Relaxed point defects in LaPd2O4 (I41/a)

Each is one defect in a periodic cell, named by the atoms that it adds and removes. Nearby atoms may have rearranged, and its site needn't be the most stable one. Unless it was free, the lattice is the bulk crystal's, which may come from another functional.

One O vacancy (La10O39Pd20, net moment 1 μB), relaxed in r2SCAN:
69
Lattice="0 0 -10.3056 8.9027 2.9676 5.1528 2.9676 -8.9027 -5.1528" pbc="T T T"
La 2.863 -7.304 -14.289
La 5.975 -7.401 -11.574
O 4.699 -5.36 -11.115
O 1.248 -3.551 -11.085
Pd 2.96 -6.004 -10.361
Pd 8.892 -5.941 -10.298
Pd 2.983 -2.907 -10.312
O 7.148 -6.538 -9.51
O 4.722 -2.329 -9.516
O 1.171 -0.442 -9.388
La 5.918 -4.443 -9.033
O 3.829 -5.7 -8.576
O 9.798 -5.662 -8.512
O 2.114 -3.152 -8.527
O 8.009 -3.212 -8.537
O 3.811 0.28 -8.466
Pd 4.421 -7.432 -7.775
Pd 4.47 -1.462 -7.716
Pd 7.434 -1.471 -7.726
Pd 1.386 -1.404 -7.638
O 10.968 -3.262 -7.001
O 5.075 -3.215 -6.955
O 6.784 -5.681 -6.943
O 6.846 0.271 -6.927
La 8.864 -4.454 -6.454
La 2.972 -4.4 -6.49
O 4.152 -6.512 -5.996
O 1.727 -2.351 -5.919
O 7.696 -2.362 -5.939
O 4.217 -0.58 -5.918
Pd 5.895 -5.958 -5.159
Pd 5.95 -2.964 -5.157
Pd 5.968 0.017 -5.134
O 7.64 -5.368 -4.366
O 4.199 -3.565 -4.382
O 10.122 -3.606 -4.409
O 1.733 0.547 -4.447
O 7.732 0.615 -4.353
La 8.93 -1.479 -3.878
La 2.996 -1.474 -3.84
O 4.995 -6.233 -3.359
O 6.841 -2.707 -3.37
O 10.952 -6.198 -3.35
O 0.891 -2.67 -3.338
O 5.088 -0.245 -3.341
Pd 4.448 -4.459 -2.589
Pd 7.396 -4.459 -2.583
Pd 10.36 -4.455 -2.609
Pd 1.483 -4.426 -2.581
Pd 4.44 1.481 -2.56
Pd 7.459 1.508 -2.564
O 7.976 -6.209 -1.771
O 3.883 -2.701 -1.796
O 9.791 -2.694 -1.822
O 2.064 -0.24 -1.764
O 8.039 -0.244 -1.784
La 5.953 -1.472 -1.285
O 10.617 -5.319 -0.806
O 7.147 -3.573 -0.794
O 4.678 0.583 -0.767
O 7.131 2.343 -0.785
Pd 8.897 2.843 -0.064
Pd 8.885 -2.934 -0.029
Pd 2.926 0.045 0.047
Pd 8.901 0.027 0.023
O 10.618 -2.268 0.738
O 7.156 -0.581 0.794
La 5.913 1.472 1.308
La 8.909 1.505 3.89
